Relaxed structures from a DFT study of interstitial Pd in Ta2O5 (C2/c)

They can include metastable forms and reference structures, such as a clean host or a free molecule. Learned potentials proposed many of the starting structures, and made any amorphous part.

A periodic cell (O50PdTa20, charge +1, net moment 1 μB), relaxed in HSE06:
71
Lattice="6.4114 -7.3006 0.0282 -7.7548 -2.4335 5.341 -5.068 -7.3006 -5.3974" pbc="T T T"
Ta -0.807 -13.441 -4.13
O -5.41 -6.769 -4.067
Ta -3.609 -10.961 -3.985
Ta -3.627 -6.161 -3.905
O -1.798 -14.963 -3.38
O -1.784 -10.079 -3.396
O -4.276 -9.483 -2.843
O 2.106 -11.942 -2.724
O -0.775 -12.414 -2.614
O -7.195 -10.019 -2.583
O -0.864 -7.535 -2.561
O -3.261 -11.835 -2.038
O 3.158 -9.417 -2.001
O -3.308 -6.965 -2.022
Ta -7.851 -8.529 -1.472
O -6.077 -12.707 -1.378
Ta -1.416 -10.954 -1.431
O -6.074 -7.846 -1.38
Ta -1.437 -6.043 -1.421
Ta -4.223 -13.36 -1.3
O 0.351 -10.235 -1.344
Ta -4.303 -8.536 -1.276
O 0.338 -5.389 -1.343
Ta 2.114 -10.905 -1.172
Ta 2.117 -6.079 -1.243
O -2.465 -14.272 -0.723
O -8.868 -11.825 -0.732
O -2.455 -9.419 -0.695
O 3.933 -7.011 -0.667
O -2.45 -4.517 -0.669
O -4.96 -10.038 -0.162
O -4.948 -5.139 -0.155
O -4.957 -14.843 -0.094
O 1.441 -7.584 -0.133
O 1.466 -2.711 -0.146
O -7.994 -14.436 -0.026
O -1.364 -11.936 0.093
O -7.913 -9.453 0.096
O -1.458 -7.036 0.118
O -1.44 -2.178 0.141
O -3.789 -12.447 0.616
O -10.407 -10.083 0.628
O -3.956 -7.667 0.647
O 2.43 -5.238 0.698
O -3.951 -2.779 0.67
Pd -6.22 -13.275 0.839
Ta -8.611 -10.926 1.224
Ta -2.104 -8.532 1.223
Ta -8.524 -6.103 1.227
O -0.337 -9.233 1.335
O -6.747 -6.826 1.276
Ta -2.081 -3.677 1.253
Ta -4.901 -10.932 1.434
Ta 1.425 -8.534 1.431
Ta -4.997 -6.138 1.377
O -0.321 -4.363 1.357
O -6.79 -11.425 1.48
O -3.118 -10.079 2
O -9.564 -7.626 1.974
O -3.134 -5.217 1.982
O -5.581 -9.433 2.53
O -5.642 -4.625 2.498
O 0.784 -7.046 2.564
O -2.118 -7.561 2.774
O -8.502 -5.139 2.779
O -4.642 -6.955 3.313
O -4.636 -2.109 3.335
Ta -2.768 -10.958 3.945
Ta -2.836 -6.069 3.851
O -1.001 -10.259 4.021
Ta -5.642 -3.659 4.039

A periodic cell (O50PdTa20), relaxed in HSE06:
71
Lattice="6.4114 -7.3006 0.0282 -7.7548 -2.4335 5.341 -5.068 -7.3006 -5.3974" pbc="T T T"
Ta -0.798 -13.399 -4.126
O -5.442 -6.776 -4.082
Ta -3.683 -10.948 -3.989
Ta -3.668 -6.067 -3.973
O -1.842 -14.91 -3.371
O -1.822 -10.096 -3.388
O 2.046 -11.891 -2.809
O -4.291 -9.475 -2.843
O -0.828 -12.429 -2.571
O -7.239 -9.937 -2.632
O -0.851 -7.551 -2.58
O -3.339 -11.818 -2.04
O 3.046 -9.362 -1.998
O -3.326 -6.946 -2.025
Ta -7.899 -8.421 -1.487
O -6.071 -7.789 -1.547
O -6.139 -12.646 -1.368
Ta -1.496 -10.941 -1.442
Ta -1.495 -6.049 -1.439
Ta -4.365 -13.345 -1.32
Ta 2.067 -10.91 -1.267
O 0.278 -10.25 -1.344
Ta -4.327 -8.478 -1.301
O 0.299 -5.397 -1.331
Ta 2.097 -6.051 -1.212
O -2.563 -14.207 -0.748
O -8.937 -11.872 -0.699
O -2.492 -9.396 -0.7
O 3.918 -6.943 -0.666
O -2.504 -4.505 -0.701
O -5.009 -14.843 -0.161
O -4.99 -5.124 -0.171
O -5.012 -9.954 -0.13
O -7.931 -9.669 -0.065
O 1.427 -7.553 -0.113
O 1.401 -2.673 -0.139
O -7.882 -14.326 0.116
O -1.513 -11.916 0.101
O -1.496 -7.023 0.109
O -1.49 -2.134 0.106
O -4.016 -12.491 0.645
O -10.394 -10.049 0.649
O -3.969 -7.614 0.637
O 2.425 -5.188 0.681
O -4.003 -2.757 0.654
Pd -6.985 -8.234 1.008
Ta -8.584 -11.017 1.239
Ta -2.16 -8.512 1.234
Ta -8.591 -6.106 1.179
Ta -2.144 -3.595 1.227
O -6.783 -11.634 1.342
O -0.383 -9.206 1.325
O -0.383 -4.332 1.324
Ta -4.992 -10.977 1.405
Ta 1.388 -8.527 1.439
Ta -4.871 -6 1.422
O -6.728 -6.37 1.633
O -3.181 -10.049 1.983
O -9.652 -7.612 1.987
O -3.123 -5.181 1.997
O 0.697 -7.012 2.53
O -5.517 -4.449 2.528
O -5.663 -9.457 2.553
O -2.162 -7.55 2.794
O -8.686 -5.115 2.76
O -4.641 -6.95 3.354
O -4.665 -2.013 3.361
Ta -2.803 -10.927 3.895
O -1.038 -10.243 4.001
Ta -2.827 -6.077 3.956
Ta -5.649 -3.586 4.107

A periodic cell (O50PdTa20, charge +2), relaxed in HSE06:
71
Lattice="6.4114 -7.3006 0.0282 -7.7548 -2.4335 5.341 -5.068 -7.3006 -5.3974" pbc="T T T"
Ta -0.82 -13.442 -4.121
O -5.415 -6.765 -4.059
Ta -3.606 -10.949 -3.992
Ta -3.626 -6.214 -3.864
O -1.813 -14.962 -3.368
O -1.784 -10.074 -3.404
O 2.051 -11.843 -2.839
O -4.27 -9.469 -2.845
O -0.782 -12.403 -2.616
O -7.201 -10.028 -2.584
O -0.846 -7.538 -2.579
O -3.26 -11.826 -2.04
O 3.164 -9.417 -2.007
O -3.323 -6.938 -2.019
Ta -7.841 -8.552 -1.477
Ta -1.405 -10.944 -1.426
O -6.078 -7.849 -1.38
Ta -1.423 -6.032 -1.431
Ta -4.163 -13.357 -1.311
O 0.359 -10.219 -1.334
Ta -4.311 -8.552 -1.262
O 0.342 -5.375 -1.343
O -6.09 -12.731 -1.187
Ta 2.114 -10.892 -1.168
Ta 2.109 -6.09 -1.234
O -2.49 -14.288 -0.716
O -8.877 -11.828 -0.734
O -2.458 -9.416 -0.692
O 3.921 -7.016 -0.665
O -2.452 -4.512 -0.685
O -4.974 -10.038 -0.158
O -4.934 -5.155 -0.21
O 1.458 -2.711 -0.157
O 1.427 -7.579 -0.126
O -5.011 -14.797 -0.044
O -8.033 -14.442 -0.027
O -1.349 -11.944 0.084
O -7.884 -9.478 0.099
O -1.455 -7.031 0.106
O -1.439 -2.179 0.149
O -3.756 -12.412 0.624
O -10.398 -10.076 0.622
O -3.957 -7.662 0.645
O 2.415 -5.24 0.697
O -3.961 -2.776 0.652
Pd -6.099 -13.332 0.78
Ta -8.585 -10.941 1.218
Ta -2.095 -8.511 1.219
Ta -8.522 -6.092 1.244
Ta -2.073 -3.685 1.247
O -0.34 -9.233 1.34
O -6.744 -6.821 1.264
O -6.763 -11.586 1.442
Ta 1.421 -8.537 1.435
Ta -5 -6.128 1.351
O -0.322 -4.368 1.39
Ta -4.877 -10.902 1.454
O -3.126 -10.057 2.011
O -9.577 -7.622 1.98
O -3.131 -5.216 1.98
O -5.629 -9.458 2.529
O -5.637 -4.618 2.474
O 0.76 -7.035 2.569
O -2.097 -7.535 2.772
O -8.49 -5.131 2.791
O -4.649 -6.965 3.297
O -4.641 -2.106 3.336
Ta -2.881 -6.092 3.852
Ta -2.759 -10.952 3.959
O -0.996 -10.249 4.029
Ta -5.643 -3.665 4.026

A periodic cell (O50PdTa20, charge +4), relaxed in DD-RSH-CAM:
71
Lattice="6.4114 -7.3006 0.0282 -7.7548 -2.4335 5.341 -5.068 -7.3006 -5.3974" pbc="T T T"
Ta -0.789 -13.416 -4.107
O -5.39 -6.743 -4.06
Ta -3.605 -10.873 -4
Ta -3.585 -6.28 -3.874
O -1.781 -14.919 -3.38
O -1.771 -10.053 -3.378
O 2.069 -11.805 -2.948
O -4.247 -9.427 -2.867
O -0.8 -12.406 -2.587
O -7.206 -10.005 -2.649
O -0.814 -7.525 -2.632
O -3.281 -11.825 -2.103
O 3.109 -9.351 -2.008
O -3.312 -6.925 -2.046
Ta -1.43 -10.92 -1.455
Ta -7.818 -8.571 -1.521
Ta -1.404 -6.035 -1.475
Ta -4.101 -13.395 -1.438
O -6.074 -7.858 -1.382
O 0.35 -10.291 -1.321
Ta -4.308 -8.544 -1.259
O 0.349 -5.364 -1.321
O -6.053 -12.798 -1.21
Ta 2.14 -10.889 -1.226
Ta 2.102 -6.053 -1.152
O -8.858 -11.831 -0.754
O -2.518 -14.289 -0.736
O -2.453 -9.381 -0.708
O 3.998 -6.908 -0.668
O -2.455 -4.512 -0.73
O -4.952 -10.005 -0.166
O -4.931 -5.144 -0.227
O 1.482 -2.687 -0.182
O -5.014 -14.844 -0.103
O 1.501 -7.557 -0.132
O -1.665 -11.93 0.069
O -7.871 -9.496 0.056
O -1.455 -7.011 0.076
O -1.449 -2.158 0.097
O -7.728 -14.208 0.162
Pd -5.986 -13.391 0.634
O -10.366 -10.091 0.584
O -3.953 -7.628 0.629
O 2.536 -5.151 0.647
O -3.954 -2.779 0.59
O -4.197 -12.557 0.682
Ta -8.539 -10.947 1.181
Ta -2.067 -8.468 1.179
Ta -8.534 -6.112 1.226
Ta -2.049 -3.66 1.18
O -6.723 -11.683 1.341
O -0.322 -9.203 1.285
O -6.771 -6.747 1.27
Ta -4.99 -6.094 1.316
O -0.301 -4.317 1.349
Ta 1.448 -8.581 1.407
Ta -4.911 -10.719 1.515
O -3.136 -10.034 1.982
O -9.582 -7.637 1.958
O -3.091 -5.2 1.98
O -5.69 -9.36 2.526
O 0.763 -7.031 2.462
O -5.595 -4.617 2.46
O -8.589 -5.102 2.727
O -2.105 -7.546 2.763
O -4.599 -6.948 3.338
O -4.63 -2.091 3.281
Ta -2.909 -6.085 3.767
Ta -2.753 -10.907 3.929
O -0.983 -10.279 3.988
Ta -5.623 -3.66 4.001

A periodic cell (O50PdTa20, charge +3, net moment 1 μB), relaxed in DD-RSH-CAM:
71
Lattice="6.4114 -7.3006 0.0282 -7.7548 -2.4335 5.341 -5.068 -7.3006 -5.3974" pbc="T T T"
Ta -0.802 -13.415 -4.131
O -5.399 -6.733 -4.068
Ta -3.603 -10.9 -4.005
Ta -3.592 -6.253 -3.885
O -1.796 -14.928 -3.385
O -1.771 -10.051 -3.4
O 2.082 -11.835 -2.892
O -4.249 -9.444 -2.861
O -0.796 -12.393 -2.62
O -7.21 -10.002 -2.637
O -0.82 -7.521 -2.628
O -3.272 -11.822 -2.083
O 3.135 -9.375 -2.016
O -3.306 -6.933 -2.048
Ta -1.419 -10.92 -1.459
Ta -7.831 -8.553 -1.516
Ta -1.412 -6.028 -1.476
Ta -4.13 -13.374 -1.393
O -6.076 -7.858 -1.395
O 0.359 -10.267 -1.344
Ta -4.305 -8.536 -1.274
O 0.347 -5.373 -1.346
O -6.068 -12.791 -1.209
Ta 2.137 -10.887 -1.207
Ta 2.107 -6.06 -1.195
O -8.858 -11.823 -0.755
O -2.506 -14.278 -0.736
O -2.454 -9.389 -0.713
O 3.965 -6.951 -0.676
O -2.45 -4.511 -0.721
O -4.956 -9.999 -0.17
O -4.93 -5.134 -0.215
O 1.484 -2.69 -0.172
O -4.996 -14.833 -0.08
O 1.476 -7.559 -0.137
O -7.902 -14.317 0.052
O -1.529 -11.923 0.059
O -7.879 -9.484 0.055
O -1.456 -7.013 0.067
O -1.451 -2.166 0.105
O -10.37 -10.085 0.593
O -3.954 -7.63 0.621
O -3.955 -2.768 0.606
Pd -6.025 -13.387 0.699
O -3.995 -12.48 0.654
O 2.469 -5.188 0.658
Ta -8.543 -10.938 1.185
Ta -2.075 -8.47 1.178
Ta -8.543 -6.082 1.218
Ta -2.067 -3.668 1.202
O -0.327 -9.192 1.296
O -6.767 -6.748 1.258
Ta -4.995 -6.099 1.328
O -6.726 -11.642 1.366
Ta 1.444 -8.551 1.408
O -0.311 -4.317 1.354
Ta -4.874 -10.775 1.477
O -3.122 -10.03 1.986
O -9.575 -7.622 1.958
O -3.113 -5.196 1.966
O -5.657 -9.404 2.525
O 0.769 -7.031 2.503
O -5.607 -4.615 2.471
O -2.108 -7.53 2.744
O -8.552 -5.1 2.74
O -4.619 -6.955 3.309
O -4.633 -2.094 3.293
Ta -2.893 -6.084 3.797
Ta -2.755 -10.922 3.938
O -0.985 -10.276 4.003
Ta -5.625 -3.655 4.008

A periodic cell (O50PdTa20, charge +2, net moment 2 μB), relaxed in DD-RSH-CAM:
71
Lattice="6.4114 -7.3006 0.0282 -7.7548 -2.4335 5.341 -5.068 -7.3006 -5.3974" pbc="T T T"
Ta -0.802 -13.429 -4.115
O -5.402 -6.738 -4.061
Ta -3.611 -10.927 -3.973
Ta -3.593 -6.217 -3.912
O -1.793 -14.944 -3.372
O -1.776 -10.067 -3.37
O -4.262 -9.475 -2.83
O 2.123 -11.952 -2.748
O -0.798 -12.412 -2.598
O -7.211 -10.009 -2.608
O -0.825 -7.528 -2.588
O -3.278 -11.849 -2.05
O 3.124 -9.393 -1.989
O -3.287 -6.976 -2.032
Ta -7.845 -8.545 -1.488
Ta -4.181 -13.403 -1.361
Ta -1.435 -10.941 -1.438
O -6.077 -7.867 -1.376
Ta -1.431 -6.051 -1.44
O -6.076 -12.796 -1.339
O 0.346 -10.294 -1.329
Ta -4.298 -8.524 -1.268
O 0.337 -5.396 -1.32
Ta 2.129 -10.919 -1.184
Ta 2.107 -6.057 -1.186
O -2.482 -14.267 -0.721
O -8.853 -11.832 -0.729
O -2.456 -9.406 -0.693
O 3.962 -6.964 -0.653
O -2.452 -4.529 -0.676
O -4.91 -14.925 -0.123
O -4.945 -10.001 -0.147
O 1.48 -7.577 -0.122
O -4.948 -5.135 -0.142
O 1.484 -2.707 -0.136
O -7.914 -14.328 0.069
O -1.538 -11.925 0.095
O -7.912 -9.468 0.077
O -1.464 -7.032 0.101
O -1.461 -2.179 0.126
O -10.381 -10.117 0.629
O -3.959 -7.644 0.644
O -3.952 -2.787 0.649
O -4.036 -12.514 0.684
O 2.463 -5.206 0.688
Pd -6.102 -13.402 0.769
Ta -8.567 -10.934 1.219
Ta -2.091 -8.503 1.209
Ta -8.553 -6.098 1.231
Ta -2.08 -3.675 1.235
O -0.331 -9.204 1.318
O -6.78 -6.763 1.294
O -6.752 -11.516 1.41
Ta 1.443 -8.562 1.42
Ta -5.002 -6.124 1.38
O -0.318 -4.328 1.359
Ta -4.897 -10.806 1.479
O -3.122 -10.055 2.008
O -9.567 -7.636 1.976
O -3.128 -5.21 1.989
O 0.783 -7.051 2.518
O -5.619 -4.633 2.52
O -5.621 -9.397 2.551
O -2.138 -7.566 2.769
O -8.566 -5.119 2.758
O -4.627 -6.962 3.337
O -4.636 -2.108 3.319
Ta -2.858 -6.071 3.822
Ta -2.775 -10.943 3.953
O -0.998 -10.302 4.024
Ta -5.63 -3.661 4.048

A periodic cell (O50PdTa20, charge +1, net moment 1 μB), relaxed in DD-RSH-CAM:
71
Lattice="6.4114 -7.3006 0.0282 -7.7548 -2.4335 5.341 -5.068 -7.3006 -5.3974" pbc="T T T"
Ta -0.808 -13.435 -4.138
O -5.407 -6.737 -4.067
Ta -3.607 -10.955 -3.974
Ta -3.613 -6.168 -3.902
O -1.796 -14.95 -3.375
O -1.783 -10.068 -3.389
O -4.263 -9.491 -2.823
O 2.13 -11.957 -2.707
O -0.789 -12.402 -2.633
O -7.212 -10.007 -2.606
O -0.871 -7.528 -2.581
O -3.265 -11.847 -2.042
O 3.152 -9.421 -2.008
O -3.307 -6.975 -2.029
Ta -7.856 -8.532 -1.483
O -6.082 -12.751 -1.358
Ta -1.425 -10.957 -1.437
O -6.076 -7.877 -1.379
Ta -1.437 -6.05 -1.432
Ta -4.221 -13.371 -1.298
O 0.351 -10.271 -1.348
Ta -4.299 -8.536 -1.27
O 0.339 -5.42 -1.341
Ta 2.12 -10.915 -1.168
Ta 2.121 -6.08 -1.231
O -2.47 -14.279 -0.716
O -8.865 -11.837 -0.724
O -2.454 -9.425 -0.69
O 3.937 -7.015 -0.66
O -2.447 -4.528 -0.665
O -4.94 -14.832 -0.067
O -4.944 -10.024 -0.144
O 1.457 -7.572 -0.115
O -4.937 -5.127 -0.134
O 1.48 -2.704 -0.125
O -7.999 -14.439 -0.043
O -1.389 -11.944 0.074
O -7.925 -9.464 0.072
O -1.471 -7.045 0.097
O -1.456 -2.187 0.12
O -3.812 -12.449 0.617
O -10.4 -10.08 0.623
O -3.959 -7.656 0.639
O 2.433 -5.225 0.691
O -3.953 -2.77 0.658
Pd -6.23 -13.282 0.871
Ta -8.609 -10.921 1.218
Ta -2.106 -8.527 1.212
Ta -8.535 -6.096 1.219
Ta -2.088 -3.672 1.243
O -0.335 -9.199 1.331
O -6.751 -6.788 1.277
Ta -4.892 -10.911 1.444
Ta 1.434 -8.532 1.434
Ta -4.995 -6.132 1.386
O -0.323 -4.33 1.356
O -6.782 -11.403 1.461
O -3.117 -10.069 2.005
O -9.558 -7.62 1.982
O -3.132 -5.208 1.987
O -5.628 -4.634 2.522
O -5.567 -9.437 2.551
O 0.796 -7.057 2.578
O -2.135 -7.554 2.751
O -8.521 -5.13 2.76
O -4.644 -6.963 3.308
O -4.637 -2.118 3.326
Ta -2.842 -6.075 3.835
Ta -2.774 -10.962 3.938
O -1.001 -10.294 4.022
Ta -5.636 -3.664 4.05

A periodic cell (O50PdTa20), relaxed in DD-RSH-CAM:
71
Lattice="6.4114 -7.3006 0.0282 -7.7548 -2.4335 5.341 -5.068 -7.3006 -5.3974" pbc="T T T"
Ta -0.802 -13.394 -4.132
O -5.443 -6.743 -4.077
Ta -3.678 -10.944 -3.98
Ta -3.665 -6.061 -3.964
O -1.84 -14.904 -3.364
O -1.82 -10.084 -3.381
O 2.062 -11.899 -2.791
O -4.276 -9.483 -2.824
O -0.842 -12.42 -2.59
O -7.256 -9.933 -2.648
O -0.864 -7.542 -2.599
O -3.337 -11.827 -2.045
O 3.048 -9.371 -2.006
O -3.326 -6.954 -2.031
Ta -1.497 -10.944 -1.45
Ta -7.903 -8.429 -1.494
O -6.073 -7.825 -1.536
O -6.137 -12.683 -1.369
Ta -1.498 -6.054 -1.446
Ta -4.358 -13.351 -1.309
Ta 2.071 -10.914 -1.261
O 0.279 -10.281 -1.344
Ta -4.324 -8.483 -1.295
O 0.298 -5.428 -1.336
Ta 2.098 -6.057 -1.208
O -2.561 -14.218 -0.739
O -8.934 -11.877 -0.693
O -2.492 -9.404 -0.693
O 3.918 -6.95 -0.66
O -2.503 -4.512 -0.696
O -4.973 -5.113 -0.153
O -4.994 -14.835 -0.142
O -4.998 -9.944 -0.112
O -7.946 -9.663 -0.073
O 1.441 -7.542 -0.094
O 1.417 -2.664 -0.117
O -7.898 -14.336 0.095
O -1.527 -11.926 0.08
O -1.511 -7.031 0.09
O -1.506 -2.144 0.088
O -4.015 -12.481 0.64
O -10.394 -10.04 0.642
O -3.972 -7.606 0.633
O -4.004 -2.748 0.649
O 2.424 -5.179 0.673
Pd -6.995 -8.238 1.011
Ta -8.587 -11.01 1.231
Ta -2.163 -8.506 1.227
Ta -8.592 -6.098 1.174
Ta -2.148 -3.594 1.22
O -6.784 -11.6 1.34
O -0.383 -9.172 1.326
O -0.381 -4.297 1.324
Ta -4.989 -10.971 1.411
Ta 1.391 -8.519 1.446
Ta -4.871 -5.994 1.429
O -6.729 -6.362 1.598
O -3.179 -10.042 1.991
O -9.65 -7.605 1.992
O -3.127 -5.173 2.002
O -5.51 -4.464 2.549
O -5.648 -9.465 2.569
O 0.714 -7.021 2.551
O -8.693 -5.106 2.742
O -2.178 -7.541 2.775
O -4.644 -6.955 3.347
O -4.666 -2.024 3.354
Ta -2.806 -10.932 3.89
Ta -2.831 -6.082 3.948
O -1.038 -10.277 4.002
Ta -5.648 -3.591 4.115

A periodic cell (O50PdTa20, charge +2), relaxed in DD-RSH-CAM:
71
Lattice="6.4114 -7.3006 0.0282 -7.7548 -2.4335 5.341 -5.068 -7.3006 -5.3974" pbc="T T T"
Ta -0.821 -13.436 -4.129
O -5.412 -6.736 -4.056
Ta -3.606 -10.943 -3.982
Ta -3.613 -6.221 -3.863
O -1.812 -14.949 -3.362
O -1.784 -10.065 -3.396
O 2.071 -11.85 -2.828
O -4.257 -9.478 -2.824
O -0.795 -12.392 -2.634
O -7.219 -10.014 -2.608
O -0.851 -7.532 -2.599
O -3.264 -11.837 -2.043
O 3.159 -9.42 -2.013
O -3.322 -6.945 -2.028
Ta -7.848 -8.557 -1.486
Ta -1.413 -10.947 -1.43
O -6.081 -7.88 -1.379
Ta -1.423 -6.038 -1.444
Ta -4.163 -13.367 -1.308
O 0.359 -10.254 -1.338
Ta -4.309 -8.552 -1.255
O 0.343 -5.406 -1.343
O -6.093 -12.769 -1.17
Ta 2.119 -10.899 -1.163
Ta 2.113 -6.089 -1.221
O -2.498 -14.294 -0.71
O -8.876 -11.839 -0.725
O -2.458 -9.422 -0.684
O 3.923 -7.02 -0.659
O -2.449 -4.523 -0.684
O -4.924 -5.141 -0.186
O -4.96 -10.022 -0.141
O 1.443 -7.567 -0.109
O 1.471 -2.703 -0.136
O -4.996 -14.791 -0.019
O -8.039 -14.445 -0.041
O -1.374 -11.951 0.065
O -7.895 -9.492 0.078
O -1.469 -7.04 0.083
O -1.454 -2.187 0.129
O -3.774 -12.412 0.627
O -10.391 -10.075 0.619
O -3.959 -7.65 0.638
O -3.964 -2.765 0.64
O 2.417 -5.228 0.692
Pd -6.089 -13.346 0.791
Ta -8.58 -10.939 1.213
Ta -2.097 -8.504 1.209
Ta -8.532 -6.084 1.236
Ta -2.082 -3.681 1.236
O -0.339 -9.197 1.336
O -6.746 -6.782 1.266
O -6.756 -11.585 1.426
Ta 1.428 -8.535 1.439
Ta -4.997 -6.12 1.363
O -0.326 -4.333 1.384
Ta -4.87 -10.884 1.463
O -3.127 -10.048 2.015
O -9.572 -7.616 1.987
O -3.129 -5.206 1.986
O -5.619 -9.464 2.549
O -5.623 -4.626 2.5
O 0.771 -7.044 2.581
O -2.111 -7.526 2.75
O -8.509 -5.121 2.773
O -4.647 -6.973 3.295
O -4.641 -2.114 3.327
Ta -2.882 -6.096 3.84
Ta -2.764 -10.956 3.952
O -0.997 -10.284 4.029
Ta -5.638 -3.668 4.038

A periodic cell (O50PdTa20, charge +1, atomic moments summing to 1 μB), relaxed in r2SCAN:
71
Lattice="6.4114 -7.3006 0.0282 -7.7548 -2.4335 5.341 -5.068 -7.3006 -5.3974" pbc="T T T"
Ta -0.734 -13.416 -4.111
Ta -3.647 -10.974 -3.971
O -5.389 -6.829 -4.04
Ta -3.612 -6.098 -3.992
O -1.791 -14.958 -3.395
O -1.801 -10.108 -3.385
O -4.297 -9.473 -2.852
O 2.122 -11.909 -2.834
O -7.171 -10.002 -2.603
O -0.761 -7.553 -2.597
O -0.769 -12.459 -2.535
O -3.291 -11.835 -2.027
O 3.103 -9.39 -1.985
O -3.257 -6.957 -2.035
Ta -7.902 -8.495 -1.545
O -6.069 -12.659 -1.376
Ta -1.435 -10.957 -1.439
O 0.338 -10.246 -1.352
O -6.074 -7.806 -1.387
Ta -1.412 -6.08 -1.427
Ta -4.303 -13.388 -1.337
Ta 2.105 -10.965 -1.251
Ta -4.222 -8.484 -1.307
O 0.351 -5.335 -1.344
Ta 2.113 -6.03 -1.167
O -2.458 -14.25 -0.708
O -8.893 -11.872 -0.73
O -2.463 -9.398 -0.729
O -2.454 -4.544 -0.701
O 3.961 -6.941 -0.645
O -4.96 -14.886 -0.196
O -4.974 -5.179 -0.182
O 1.426 -2.723 -0.152
O -4.969 -9.983 -0.115
O 1.452 -7.581 -0.146
O -7.986 -9.567 -0.008
O -7.838 -14.339 0.131
O -1.49 -11.878 0.145
O -1.346 -7.064 0.111
O -1.445 -2.162 0.138
O -10.394 -10.114 0.647
O -3.779 -7.587 0.617
O -4.002 -12.525 0.657
O 2.462 -5.22 0.711
O -3.954 -2.809 0.654
Pd -6.217 -8.405 0.829
Ta -8.563 -11.017 1.216
Ta -8.619 -6.059 1.229
Ta -2.1 -3.671 1.229
O -6.755 -11.668 1.302
O -0.333 -9.294 1.303
Ta -2.106 -8.542 1.26
O -0.338 -4.401 1.335
Ta 1.414 -8.579 1.401
Ta -4.899 -6.075 1.428
Ta -4.972 -11.035 1.462
O -6.799 -6.575 1.492
O -9.54 -7.655 1.939
O -3.156 -10.065 1.997
O -3.114 -5.22 1.996
O 0.757 -7.053 2.507
O -5.595 -4.561 2.511
O -5.662 -9.501 2.605
O -2.076 -7.579 2.825
O -8.608 -5.107 2.8
O -4.596 -6.978 3.346
O -4.642 -2.083 3.32
Ta -2.765 -6.086 3.949
Ta -2.778 -10.903 3.954
O -1.006 -10.223 4.026
Ta -5.642 -3.642 4.092
